Relaxed structures from a DFT study of these cases:
- a C dangling bond (backed by three Si) with P in place of the C near the interface of SiO2 on the polar faces of 4H-SiC
- a C dangling bond (backed by three Si) near the interface of SiO2 on the polar faces of 4H-SiC

They can include metastable forms and reference structures, such as a clean host or a free molecule. Learned potentials proposed many of the starting structures, and made any amorphous part.

A periodic cell (C90H7O63PSi120), relaxed in r2SCAN:
281
Lattice="11.0972 0 0 -0.4268 11.089 0 -0.8096 0.6209 25.9901" pbc="T T T"
P 0.178 8.262 0.256
C 4.066 4.638 0.499
C 4.94 1.644 0.644
C 3.222 7.615 0.618
C 7.956 1.052 0.737
C 0.989 5.26 0.733
C 6.177 6.864 0.694
C 8.236 9.051 0.697
C 10.84 0.155 0.762
C 1.891 2.374 0.755
C 10.004 3.069 0.783
C 7.027 3.889 0.779
C 9.154 6.039 0.82
C 5.293 9.826 0.787
C 2.341 10.592 0.754
Si 3.629 2.902 1.227
Si 2.764 5.852 1.167
Si 6.593 2.182 1.35
Si 5.741 5.135 1.288
Si 4.904 8.084 1.33
Si 1.993 8.845 1.327
Si 7.013 10.338 1.273
Si 1.461 0.664 1.378
Si 0.609 3.557 1.382
Si 8.721 4.309 1.405
Si -0.243 6.489 1.439
Si 7.858 7.328 1.35
Si 9.917 9.564 1.367
Si 4.041 11.064 1.363
Si 9.624 1.39 1.495
C 2.754 5.844 3.122
C 6.593 2.155 3.238
C 3.621 2.901 3.159
C 5.729 5.116 3.192
C 7.877 7.324 3.233
C 4.885 8.074 3.216
C 1.912 8.807 3.217
C 9.998 9.526 3.248
C 7.031 10.319 3.195
C 4.037 11.042 3.243
C 1.469 0.671 3.258
C 9.599 1.395 3.331
C 0.619 3.607 3.261
C 8.732 4.354 3.273
C -0.223 6.57 3.286
Si 5.309 3.391 3.842
Si 2.342 4.127 3.818
Si 4.451 6.344 3.822
Si 1.5 7.073 3.838
Si 6.594 8.576 3.839
Si 6.17 0.434 3.866
Si 3.185 1.182 3.856
Si 0.209 1.895 3.922
Si 8.295 2.634 3.899
Si 10.444 4.838 3.896
Si 7.438 5.598 3.856
Si 9.582 7.808 3.88
Si 3.614 9.31 3.863
Si 0.621 10.028 3.867
Si 8.724 10.758 3.898
C 5.313 3.384 5.744
C 2.343 4.127 5.732
C 7.442 5.599 5.748
C 4.455 6.346 5.728
C 1.494 7.076 5.739
C 6.592 8.568 5.738
C 6.17 0.42 5.758
C 3.184 1.175 5.76
C 0.201 1.898 5.796
C 8.296 2.633 5.777
C 10.443 4.85 5.773
C 9.586 7.81 5.765
C 3.609 9.306 5.758
C 0.623 10.03 5.766
C 8.725 10.757 5.779
Si 1.482 0.669 6.403
Si 9.579 1.397 6.391
Si 6.585 2.14 6.384
Si 3.613 2.895 6.388
Si 0.641 3.629 6.384
Si 8.727 4.363 6.378
Si 5.73 5.114 6.364
Si 2.763 5.847 6.38
Si -0.215 6.581 6.371
Si 7.866 7.33 6.365
Si 4.886 8.069 6.373
Si 1.908 8.799 6.386
Si 10.012 9.533 6.398
Si 7.016 10.28 6.399
Si 4.037 11.029 6.393
C 5.727 5.115 8.248
C -0.212 6.585 8.248
C 7.864 7.336 8.241
C 1.479 0.672 8.293
C 9.577 1.394 8.263
C 6.581 2.13 8.266
C 3.613 2.889 8.288
C 0.644 3.631 8.263
C 8.731 4.361 8.254
C 2.759 5.845 8.28
C 4.887 8.067 8.269
C 1.907 8.8 8.279
C 10.012 9.538 8.283
C 7.015 10.283 8.291
C 4.035 11.024 8.29
Si 6.992 3.862 8.846
Si 9.163 6.117 8.834
Si 7.874 0.921 8.923
Si 4.882 1.655 8.945
Si 1.91 2.403 8.929
Si 10.039 3.11 8.858
Si 4.033 4.612 8.923
Si 1.053 5.35 8.915
Si 6.165 6.835 8.895
Si 3.189 7.569 8.92
Si 0.198 8.304 8.906
Si 8.298 9.049 8.909
Si 5.309 9.787 8.927
Si 2.332 10.525 8.92
Si -0.664 11.269 8.914
C 10.05 3.098 10.72
C 6.984 3.851 10.697
C 9.162 6.122 10.684
C 7.877 0.925 10.834
C 1.907 2.411 10.836
C 4.037 4.612 10.831
C 1.051 5.346 10.826
C 6.166 6.832 10.793
C 3.192 7.57 10.827
C 0.193 8.298 10.798
C 8.296 9.048 10.805
C 5.309 9.786 10.832
C 2.326 10.526 10.809
C -0.669 11.276 10.807
C 4.879 1.653 10.875
Si 8.731 4.357 11.116
Si 1.472 0.677 11.419
Si 5.77 5.095 11.401
Si -0.258 6.564 11.409
Si 7.881 7.302 11.4
Si 1.896 8.802 11.429
Si 10.013 9.545 11.408
Si 9.586 1.428 11.464
Si 6.605 2.166 11.462
Si 3.6 2.903 11.509
Si 0.603 3.624 11.466
Si 2.763 5.847 11.464
Si 4.901 8.062 11.473
Si 7.02 10.281 11.451
Si 4.021 11 11.488
C 8.737 4.34 12.84
C 1.475 0.679 13.277
C 5.813 5.082 13.283
C -0.287 6.536 13.311
C 7.899 7.272 13.298
C 1.877 8.798 13.304
C 10.015 9.56 13.279
C 7.02 10.28 13.341
C 9.582 1.453 13.444
C 6.618 2.177 13.396
C 0.563 3.627 13.42
C 2.781 5.86 13.371
C 4.918 8.056 13.417
C 4.018 10.981 13.41
C 3.581 2.922 13.472
Si 7.634 5.44 13.815
Si 8.354 2.88 13.898
Si 10.194 4.795 13.867
Si 4.552 6.299 13.937
Si 1.419 7.075 13.91
Si 9.595 7.816 13.864
Si 0.616 10.046 13.899
Si 8.727 10.778 13.947
Si 6.167 0.427 13.976
Si 3.162 1.148 13.974
Si 0.224 1.875 14.005
Si 5.346 3.413 13.976
Si 6.66 8.528 13.979
Si 3.555 9.217 14.045
Si 2.245 4.196 14.054
C 8.717 4.409 15.165
H 1.258 7.149 15.357
O 9.536 7.948 15.496
O 0.669 10.213 15.546
O 6.052 0.425 15.592
O 2.956 1.028 15.607
O 5.507 3.623 15.609
O 4.787 6.163 15.568
O 6.986 8.564 15.613
O 8.732 10.519 15.581
O 0.428 1.662 15.667
O 1.988 4.479 15.67
O 3.326 8.94 15.662
Si 1.529 0.546 16.235
Si 8.484 9.008 16.151
H 8.698 4.449 16.252
Si 5.18 4.912 16.536
H 10.391 1.744 17.1
Si 2.391 5.128 17.11
O 2.437 6.744 17.107
Si 3.078 8.239 17.122
Si 6.214 0.739 17.154
O 7.438 1.779 17.319
O 3.872 4.564 17.422
O 4.874 1.445 17.749
O 6.269 5.279 17.667
O 8.751 8.951 17.719
O 4.54 8.169 17.795
O 1.216 11.502 17.835
O 6.076 10.398 17.875
O 10.004 1.513 17.956
O 2.088 9.102 18.07
O 1.488 4.572 18.332
Si 8.596 2.14 18.39
O 8.715 3.761 18.527
Si 5.574 9.059 18.647
O 8.941 6.466 18.706
Si 1.468 10.319 18.944
Si 8.388 7.974 18.953
Si 4.544 2.207 19.146
O 6.776 8.061 19.063
O 2.979 2.587 19.272
Si 5.874 5.032 19.262
O 5.476 3.476 19.414
Si 8.693 5.063 19.495
O 0.054 10.001 19.647
Si 1.868 3.687 19.652
H 4.824 5.928 19.735
O 8.146 1.431 19.775
O 4.84 9.547 19.987
O 7.218 5.219 20.146
O 0.512 2.982 20.192
O 2.49 10.664 20.174
O 4.958 1.156 20.294
O 9.054 8.56 20.29
O 9.789 4.851 20.657
Si 4.042 10.759 20.673
Si 10.093 9.674 20.825
O 2.428 4.629 20.876
Si 8.658 1.142 21.276
Si -0.527 3.581 21.299
O 9.245 10.964 21.309
O 9.512 2.45 21.727
O 1.024 6.664 21.735
O -0.212 9.02 22.081
O 7.337 0.904 22.204
Si 1.642 5.226 22.17
O 4.492 10.665 22.227
O 0.407 4.191 22.499
Si 0.212 7.626 22.759
Si 5.602 11.519 23.06
O 9.972 6.814 23.231
O 2.535 5.487 23.496
O 5.223 1.589 23.811
O 1.239 7.867 23.991
O 8.84 4.459 24.072
O 4.144 3.715 24.235
O 9.77 2.071 24.32
O 5.077 6.014 24.302
O 3.984 8.238 24.264
O 6.709 8.262 24.276
O 2.364 10.123 24.332
O 8.652 10.469 24.303
O 6.108 10.649 24.311
O -0.002 11.306 24.321
O 2.636 1.599 24.361
Si 9.578 5.878 24.479
Si 3.685 5.186 24.6
Si 4.089 2.216 24.747
Si 5.348 7.531 24.814
Si 2.474 8.568 24.75
Si 7.301 9.707 24.828
Si 1.497 11.342 24.897
Si 9.626 11.663 24.881
Si 8.788 3.142 25.041
O 7.441 2.15 25.327
O -0.104 5.672 25.296
O 8.462 6.667 25.363
H 0.993 3.008 25.65
H 6.258 4.499 25.675
H 4.458 10.458 25.685

A periodic cell (C90H7O63PSi120, charge +1, net moment 1 μB), relaxed in r2SCAN:
281
Lattice="11.0972 0 0 -0.4268 11.089 0 -0.8096 0.6209 25.9901" pbc="T T T"
P 0.178 8.257 0.245
C 4.061 4.634 0.492
C 4.936 1.64 0.637
C 3.218 7.613 0.609
C 7.955 1.048 0.725
C 1.887 2.374 0.747
C 0.984 5.257 0.713
C 6.173 6.859 0.686
C 8.238 9.044 0.69
C 2.339 10.591 0.746
C 10.84 0.147 0.754
C 10 3.062 0.775
C 7.021 3.883 0.772
C 9.153 6.03 0.805
C 5.292 9.822 0.779
Si 3.625 2.901 1.221
Si 2.761 5.853 1.159
Si 6.585 2.178 1.344
Si 5.734 5.132 1.282
Si 7.85 7.327 1.346
Si 4.9 8.082 1.323
Si 1.992 8.847 1.322
Si 7.009 10.336 1.266
Si 1.458 0.663 1.372
Si 0.599 3.553 1.378
Si 8.713 4.301 1.398
Si -0.251 6.493 1.438
Si 9.912 9.562 1.367
Si 4.038 11.062 1.356
Si 9.62 1.385 1.49
C 2.75 5.841 3.115
C 6.592 2.149 3.231
C 3.618 2.897 3.153
C 5.726 5.11 3.186
C 7.876 7.318 3.226
C 4.882 8.07 3.209
C 1.909 8.804 3.211
C 9.997 9.521 3.244
C 7.03 10.314 3.187
C 4.035 11.037 3.236
C 1.467 0.668 3.252
C 9.597 1.39 3.326
C 0.616 3.604 3.255
C 8.729 4.35 3.266
C -0.226 6.566 3.28
Si 5.305 3.387 3.837
Si 2.339 4.124 3.814
Si 4.447 6.34 3.818
Si 1.498 7.071 3.835
Si 6.59 8.572 3.834
Si 6.166 0.43 3.862
Si 3.182 1.179 3.852
Si 0.207 1.892 3.918
Si 8.291 2.63 3.895
Si 10.439 4.834 3.893
Si 7.432 5.593 3.852
Si 9.577 7.805 3.879
Si 3.611 9.308 3.859
Si 0.619 10.026 3.864
Si 8.719 10.755 3.896
C 5.311 3.378 5.739
C 2.341 4.123 5.727
C 7.44 5.594 5.743
C 4.452 6.341 5.722
C 1.492 7.072 5.734
C 6.59 8.564 5.732
C 6.168 0.415 5.753
C 3.182 1.171 5.755
C 0.199 1.894 5.791
C 8.294 2.628 5.772
C 10.441 4.846 5.768
C 9.584 7.805 5.76
C 3.607 9.301 5.753
C 0.621 10.026 5.761
C 8.723 10.753 5.775
Si 1.481 0.664 6.401
Si 9.578 1.393 6.389
Si 6.583 2.135 6.381
Si 3.611 2.89 6.386
Si 0.639 3.625 6.382
Si 8.725 4.358 6.375
Si 5.728 5.108 6.361
Si 2.761 5.841 6.378
Si -0.216 6.576 6.369
Si 7.865 7.325 6.363
Si 4.884 8.063 6.37
Si 1.907 8.794 6.385
Si 10.012 9.529 6.396
Si 7.014 10.275 6.397
Si 4.035 11.023 6.39
C 5.724 5.11 8.243
C -0.214 6.581 8.244
C 7.861 7.331 8.237
C 1.477 0.668 8.29
C 9.575 1.389 8.26
C 6.578 2.125 8.262
C 3.611 2.884 8.284
C 0.642 3.627 8.26
C 8.729 4.356 8.25
C 2.757 5.841 8.276
C 4.885 8.062 8.264
C 1.905 8.795 8.275
C 10.01 9.534 8.28
C 7.013 10.278 8.287
C 4.033 11.019 8.286
Si 6.991 3.856 8.845
Si 9.162 6.112 8.833
Si 7.873 0.915 8.924
Si 4.881 1.649 8.945
Si 1.909 2.398 8.929
Si 10.038 3.104 8.858
Si 4.032 4.606 8.922
Si 1.053 5.345 8.916
Si 6.164 6.829 8.894
Si 3.188 7.563 8.92
Si 0.198 8.298 8.906
Si 8.297 9.044 8.909
Si 5.308 9.781 8.927
Si 2.331 10.52 8.919
Si -0.664 11.263 8.914
C 10.049 3.092 10.719
C 6.981 3.846 10.694
C 9.16 6.118 10.68
C 7.876 0.92 10.832
C 1.905 2.407 10.833
C 4.035 4.608 10.828
C 1.049 5.341 10.824
C 6.164 6.828 10.789
C 3.191 7.566 10.825
C 0.191 8.293 10.795
C 8.294 9.043 10.802
C 5.307 9.782 10.829
C 2.324 10.522 10.806
C -0.67 11.272 10.804
C 4.877 1.648 10.872
Si 8.726 4.355 11.116
Si 1.469 0.674 11.421
Si 5.767 5.092 11.403
Si -0.261 6.56 11.411
Si 7.878 7.298 11.402
Si 1.893 8.798 11.431
Si 10.01 9.542 11.41
Si 9.583 1.424 11.469
Si 6.602 2.163 11.465
Si 3.597 2.9 11.512
Si 0.6 3.621 11.47
Si 2.761 5.843 11.467
Si 4.898 8.059 11.476
Si 7.017 10.278 11.454
Si 4.018 10.996 11.49
C 8.739 4.332 12.839
C 1.475 0.673 13.274
C 5.814 5.075 13.28
C -0.287 6.53 13.31
C 7.899 7.266 13.296
C 1.876 8.793 13.302
C 10.014 9.554 13.277
C 7.019 10.274 13.339
C 9.582 1.447 13.443
C 6.617 2.172 13.395
C 0.563 3.622 13.418
C 2.781 5.855 13.37
C 4.918 8.05 13.415
C 4.017 10.975 13.408
C 3.581 2.917 13.471
Si 7.633 5.434 13.817
Si 8.352 2.875 13.902
Si 10.193 4.79 13.871
Si 4.552 6.295 13.941
Si 1.418 7.07 13.914
Si 9.593 7.812 13.867
Si 0.615 10.042 13.901
Si 6.165 0.422 13.98
Si 3.161 1.143 13.977
Si 0.224 1.87 14.009
Si 5.345 3.409 13.98
Si 6.659 8.523 13.982
Si 3.553 9.211 14.049
Si 8.726 10.773 13.951
Si 2.243 4.192 14.058
C 8.715 4.405 15.165
H 1.255 7.146 15.36
O 9.535 7.944 15.496
O 0.667 10.21 15.545
O 6.049 0.42 15.591
O 2.955 1.022 15.606
O 5.509 3.62 15.608
O 4.79 6.157 15.567
O 6.986 8.558 15.612
O 8.731 10.514 15.581
O 0.43 1.659 15.666
O 1.983 4.476 15.669
O 3.324 8.932 15.661
Si 1.529 0.542 16.239
Si 8.483 9.003 16.156
H 8.694 4.446 16.251
Si 5.179 4.907 16.54
H 10.399 1.754 17.113
Si 2.388 5.123 17.113
O 2.435 6.739 17.103
Si 3.076 8.234 17.125
Si 6.215 0.733 17.157
O 7.44 1.774 17.312
O 3.869 4.556 17.417
O 6.267 5.276 17.669
O 8.751 8.947 17.722
O 4.876 1.436 17.751
O 4.541 8.164 17.791
O 1.216 11.499 17.837
O 6.08 10.389 17.87
O 10.003 1.508 17.96
O 2.086 9.099 18.068
O 1.484 4.565 18.332
Si 8.594 2.137 18.387
O 8.714 3.759 18.52
Si 5.575 9.053 18.645
O 8.942 6.463 18.703
Si 1.466 10.314 18.945
Si 8.387 7.968 18.955
Si 4.545 2.201 19.147
O 6.775 8.053 19.061
O 2.98 2.58 19.27
Si 5.875 5.027 19.266
O 5.477 3.471 19.413
Si 8.694 5.059 19.491
O 0.05 9.997 19.642
Si 1.868 3.678 19.651
H 4.823 5.921 19.74
O 8.139 1.431 19.773
O 4.84 9.544 19.983
O 7.221 5.214 20.147
O 0.513 2.973 20.194
O 2.487 10.657 20.175
O 4.956 1.151 20.298
O 9.051 8.556 20.293
O 9.79 4.847 20.653
Si 4.04 10.753 20.67
Si 10.089 9.674 20.82
O 2.427 4.622 20.875
Si 8.655 1.141 21.271
Si -0.529 3.576 21.295
O 9.242 10.964 21.307
O 9.508 2.449 21.728
O 1.025 6.664 21.729
O -0.214 9.023 22.079
O 7.338 0.9 22.206
Si 1.638 5.222 22.162
O 4.489 10.656 22.226
O 0.401 4.191 22.498
Si 0.211 7.627 22.745
Si 5.6 11.511 23.051
O 9.97 6.813 23.22
O 2.529 5.485 23.493
O 5.223 1.578 23.813
O 1.231 7.866 23.988
O 8.831 4.457 24.069
O 4.146 3.712 24.232
O 9.766 2.065 24.316
O 5.077 6.008 24.298
O 3.983 8.233 24.257
O 6.713 8.25 24.274
O 2.368 10.122 24.327
O 8.654 10.458 24.298
O 6.106 10.641 24.307
O -0.003 11.298 24.314
O 2.63 1.601 24.355
Si 9.575 5.874 24.459
Si 3.682 5.182 24.586
Si 4.086 2.212 24.735
Si 2.472 8.565 24.735
Si 5.345 7.526 24.802
Si 7.3 9.7 24.815
Si 1.497 11.34 24.884
Si 9.624 11.655 24.867
Si 8.784 3.136 25.03
O 7.436 2.143 25.322
O -0.11 5.674 25.291
O 8.471 6.668 25.36
H 0.989 3.009 25.642
H 6.252 4.492 25.667
H 4.458 10.454 25.676

A periodic cell (C90H7O63PSi120), relaxed in HSE06:
281
Lattice="11.0972 0 0 -0.4268 11.089 0 -0.8096 0.6209 25.9901" pbc="T T T"
P 0.179 8.268 0.274
C 4.064 4.639 0.508
C 3.219 7.617 0.632
C 7.96 1.061 0.746
C 4.944 1.646 0.657
C 0.988 5.262 0.741
C 6.174 6.867 0.709
C 8.233 9.057 0.71
C 10.841 0.16 0.782
C 1.893 2.375 0.771
C 10.006 3.072 0.804
C 7.026 3.893 0.793
C 9.156 6.043 0.822
C 5.296 9.83 0.798
C 2.342 10.596 0.772
Si 3.632 2.903 1.239
Si 2.761 5.853 1.18
Si 5.738 5.137 1.299
Si 4.903 8.088 1.341
Si 1.994 8.849 1.343
Si 7.014 10.347 1.287
Si 1.461 0.667 1.395
Si 6.595 2.186 1.366
Si 0.612 3.56 1.399
Si 8.721 4.315 1.417
Si 7.859 7.331 1.359
Si 9.914 9.568 1.381
Si 4.044 11.068 1.376
Si 9.625 1.394 1.513
Si -0.243 6.491 1.453
C 2.754 5.846 3.129
C 3.622 2.903 3.167
C 5.729 5.118 3.201
C 7.877 7.327 3.24
C 4.885 8.078 3.224
C 1.912 8.81 3.228
C 7.032 10.322 3.203
C 1.47 0.673 3.271
C 9.6 1.397 3.346
C 6.594 2.158 3.25
C 0.62 3.61 3.274
C 8.732 4.358 3.283
C -0.223 6.573 3.296
C 9.998 9.528 3.258
C 4.038 11.045 3.253
Si 5.31 3.394 3.849
Si 2.344 4.129 3.826
Si 4.451 6.347 3.828
Si 1.501 7.076 3.845
Si 6.595 8.579 3.843
Si 6.171 0.437 3.874
Si 3.187 1.185 3.864
Si 0.211 1.898 3.931
Si 8.295 2.637 3.906
Si 10.444 4.841 3.904
Si 7.437 5.601 3.861
Si 9.581 7.81 3.886
Si 3.615 9.314 3.87
Si 0.621 10.03 3.875
Si 8.724 10.76 3.907
C 5.313 3.386 5.748
C 2.345 4.129 5.736
C 4.455 6.348 5.73
C 1.495 7.078 5.741
C 6.592 8.571 5.74
C 6.171 0.422 5.762
C 3.185 1.178 5.764
C 0.202 1.9 5.802
C 8.296 2.635 5.781
C 10.444 4.852 5.777
C 7.442 5.601 5.75
C 9.587 7.812 5.768
C 3.61 9.309 5.762
C 0.623 10.031 5.77
C 8.725 10.758 5.784
Si 1.483 0.67 6.404
Si 9.58 1.399 6.391
Si 6.585 2.142 6.384
Si 3.614 2.897 6.39
Si 0.643 3.631 6.384
Si 8.727 4.365 6.377
Si 5.73 5.116 6.363
Si 2.764 5.848 6.381
Si -0.213 6.583 6.37
Si 7.866 7.333 6.363
Si 4.887 8.071 6.372
Si 1.909 8.801 6.387
Si 10.013 9.535 6.398
Si 7.016 10.282 6.4
Si 4.038 11.031 6.394
C 5.727 5.117 8.244
C -0.209 6.586 8.244
C 7.864 7.338 8.237
C 1.481 0.673 8.292
C 9.578 1.394 8.26
C 6.581 2.13 8.263
C 3.615 2.89 8.286
C 0.647 3.632 8.259
C 8.732 4.362 8.252
C 2.761 5.846 8.278
C 4.888 8.069 8.265
C 1.909 8.801 8.276
C 10.014 9.539 8.281
C 7.016 10.284 8.289
C 4.036 11.025 8.288
Si 10.042 3.109 8.85
Si 6.992 3.862 8.837
Si 9.165 6.12 8.824
Si 7.875 0.922 8.918
Si 4.883 1.656 8.942
Si 1.912 2.404 8.925
Si 4.035 4.613 8.917
Si 1.055 5.35 8.91
Si 6.166 6.836 8.888
Si 3.19 7.57 8.915
Si 0.2 8.305 8.9
Si 8.299 9.05 8.903
Si 5.31 9.788 8.923
Si 2.333 10.526 8.915
Si -0.662 11.27 8.908
C 10.054 3.095 10.708
C 6.984 3.851 10.684
C 9.164 6.124 10.67
C 7.879 0.926 10.825
C 1.909 2.412 10.828
C 4.039 4.612 10.821
C 1.053 5.345 10.816
C 6.167 6.833 10.782
C 3.194 7.57 10.818
C 0.195 8.298 10.788
C 8.297 9.048 10.795
C 5.31 9.787 10.824
C 2.329 10.527 10.801
C -0.667 11.277 10.797
C 4.88 1.653 10.867
Si 8.733 4.357 11.09
Si 1.473 0.678 11.405
Si 5.772 5.096 11.386
Si -0.256 6.563 11.394
Si 7.884 7.301 11.385
Si 1.898 8.801 11.416
Si 10.015 9.545 11.393
Si 7.021 10.282 11.439
Si 9.588 1.428 11.453
Si 6.606 2.167 11.45
Si 3.602 2.904 11.499
Si 0.604 3.624 11.455
Si 2.765 5.846 11.451
Si 4.902 8.063 11.462
Si 4.022 11 11.479
C 8.74 4.338 12.812
C 1.476 0.679 13.26
C 5.819 5.082 13.264
C -0.284 6.532 13.292
C 7.902 7.269 13.278
C 1.879 8.797 13.288
C 10.017 9.558 13.26
C 7.021 10.28 13.325
C 9.583 1.452 13.428
C 6.621 2.178 13.38
C 0.564 3.627 13.405
C 2.785 5.86 13.353
C 4.92 8.056 13.401
C 4.02 10.981 13.4
C 3.582 2.923 13.459
Si 10.194 4.793 13.84
Si 7.639 5.436 13.788
Si 9.597 7.814 13.841
Si 8.357 2.882 13.871
Si 4.556 6.298 13.917
Si 1.422 7.072 13.89
Si 0.618 10.046 13.878
Si 8.73 10.774 13.928
Si 6.17 0.429 13.963
Si 3.161 1.148 13.959
Si 0.225 1.873 13.989
Si 5.349 3.416 13.957
Si 2.246 4.197 14.037
Si 6.665 8.526 13.956
Si 3.556 9.215 14.03
C 8.721 4.407 15.128
H 1.262 7.144 15.337
O 4.792 6.161 15.545
O 9.541 7.941 15.47
O 0.669 10.213 15.521
O 6.064 0.439 15.578
O 2.949 1.026 15.587
O 0.426 1.657 15.647
O 5.512 3.63 15.586
O 6.994 8.557 15.585
O 3.326 8.935 15.646
O 8.736 10.507 15.557
O 1.987 4.486 15.65
Si 8.489 8.997 16.123
Si 1.525 0.542 16.213
H 8.704 4.447 16.213
Si 5.18 4.913 16.514
Si 6.214 0.745 17.142
H 10.392 1.767 17.083
Si 2.393 5.134 17.087
O 2.439 6.748 17.082
Si 3.073 8.243 17.107
O 7.444 1.769 17.323
O 3.872 4.568 17.394
O 4.879 1.46 17.732
O 6.261 5.276 17.651
O 8.749 8.932 17.689
O 4.527 8.185 17.794
O 1.213 11.487 17.812
O 10.011 1.542 17.94
O 6.057 10.403 17.86
O 2.074 9.093 18.053
O 1.499 4.587 18.317
Si 8.601 2.147 18.384
O 8.703 3.768 18.513
Si 5.57 9.067 18.64
O 8.935 6.466 18.71
Si 8.385 7.976 18.935
Si 1.468 10.313 18.928
O 6.774 8.073 19.044
Si 4.538 2.214 19.128
Si 5.864 5.034 19.244
O 2.976 2.597 19.256
O 5.464 3.483 19.404
Si 8.681 5.061 19.489
Si 1.873 3.702 19.637
O 0.063 10.006 19.65
H 4.816 5.934 19.715
O 8.172 1.441 19.775
O 4.854 9.555 19.988
O 7.205 5.219 20.131
O 2.501 10.656 20.147
O 0.516 3.002 20.172
O 4.949 1.161 20.271
O 9.053 8.572 20.263
O 9.767 4.834 20.655
Si 4.046 10.766 20.66
Si -1.002 9.669 20.817
O 2.432 4.639 20.864
Si 8.672 1.141 21.275
Si -0.521 3.58 21.288
O 9.244 10.953 21.307
O 9.543 2.434 21.729
O 1.032 6.662 21.745
O -0.222 8.999 22.07
O 7.343 0.914 22.195
Si 1.652 5.222 22.165
O 4.496 10.689 22.213
O 0.417 4.188 22.481
Si 0.216 7.62 22.765
Si 5.609 11.53 23.052
O 9.985 6.803 23.248
O 2.541 5.468 23.495
O 5.23 1.59 23.819
O 1.241 7.872 23.994
O 8.842 4.462 24.105
O 9.76 2.068 24.342
O 4.155 3.716 24.254
O 5.069 6.022 24.317
O 3.978 8.243 24.283
O 6.703 8.266 24.301
O 8.657 10.468 24.331
O 6.117 10.652 24.297
O -0.001 11.319 24.345
O 2.646 1.597 24.379
O 2.356 10.125 24.351
Si 9.583 5.879 24.501
Si 3.685 5.184 24.608
Si 4.098 2.216 24.758
Si 5.339 7.536 24.831
Si 2.468 8.572 24.765
Si 7.298 9.714 24.84
Si 1.498 11.347 24.917
Si 9.626 11.665 24.904
Si 8.789 3.142 25.067
O -0.106 5.677 25.323
O 7.443 2.156 25.361
O 8.476 6.676 25.383
H 0.994 3.006 25.668
H 6.256 4.501 25.69
H 4.464 10.463 25.696
